Relaxed point defects in MgV2O6 (Pbcn)

Each is one defect in a periodic cell, named by the atoms that it adds and removes. Nearby atoms may have rearranged, and its site needn't be the most stable one. Unless it was free, the lattice is the bulk crystal's, which may come from another functional.

One interstitial Ga atom (GaMg8O48V16, net moment 3 μB), relaxed in r2SCAN with the lattice free:
73
Lattice="-0.0067 5.6005 4.8594 -0.0028 -5.5636 4.8168 13.6649 0.0505 14.501" pbc="T T T"
O 1.189 0.729 2.928
O 1.432 -3.244 5.003
O 1.362 2.281 5.073
O 1.162 -0.641 5.302
Mg 0.254 -4.449 5.999
V 2.238 -1.698 6.009
Mg 0.071 0.966 6.039
V 4.607 1.09 6.014
V 2.252 3.886 6.039
O 3.373 -3.497 6.74
O 3.46 -0.7 6.765
O 3.352 2.092 6.776
O 1.358 -2.177 7.454
O 5.453 0.644 7.48
O 1.375 3.416 7.479
O 1.15 0.736 7.772
V 2.222 -3.73 8.448
V 4.609 -0.945 8.435
V 2.248 1.829 8.396
O 3.474 -4.716 9.173
O 3.365 -1.938 9.176
O 3.473 0.859 9.18
O 3.392 3.674 9.2
O 8.15 0.603 9.451
O 5.471 -0.475 9.885
O 5.638 -3.377 10.143
O 1.176 -0.604 10.158
O 5.672 2.194 10.17
Mg 6.824 -1.685 10.876
V 8.932 0.978 10.94
V 4.597 1.12 10.861
Mg 6.818 3.871 10.871
O 7.824 -3.385 11.6
O 3.471 -0.679 11.593
O 7.945 2.139 11.603
O 8.214 -0.516 11.856
O 5.467 0.662 12.309
O 5.678 -1.989 12.587
O 10.184 0.73 12.603
O 5.659 3.585 12.578
Mg 6.788 -3.708 13.311
V 9.15 -1.036 13.345
V 4.617 -0.912 13.284
Mg 6.777 1.927 13.292
O 7.99 -2.037 14.018
O 7.929 3.58 14.016
O 12.473 0.812 14.157
O 8.039 0.665 14.256
O 5.469 -0.438 14.746
O 10.205 -0.735 14.941
O 10.283 -3.581 15.022
O 10.219 1.973 15.017
O 10.222 4.785 15.018
V 11.432 -2.076 15.68
V 11.516 3.8 15.735
Ga 11.355 0.631 15.784
V 8.716 0.994 15.777
O 12.5 -0.7 16.417
O 8.124 -0.469 16.619
O 12.293 2.142 16.597
O 12.393 -3.429 16.684
O 10.353 -2.151 17.442
O 10.17 0.718 17.361
O 10.278 3.541 17.449
V 11.32 -3.688 18.036
Mg 13.65 -0.925 18.067
V 9.12 -0.963 18.248
V 11.432 1.809 18.343
O 12.562 0.724 18.896
O 12.347 -2.148 19.113
O 12.375 3.378 19.07
O 12.536 -0.679 21.306
Mg 13.648 -0.869 23.01
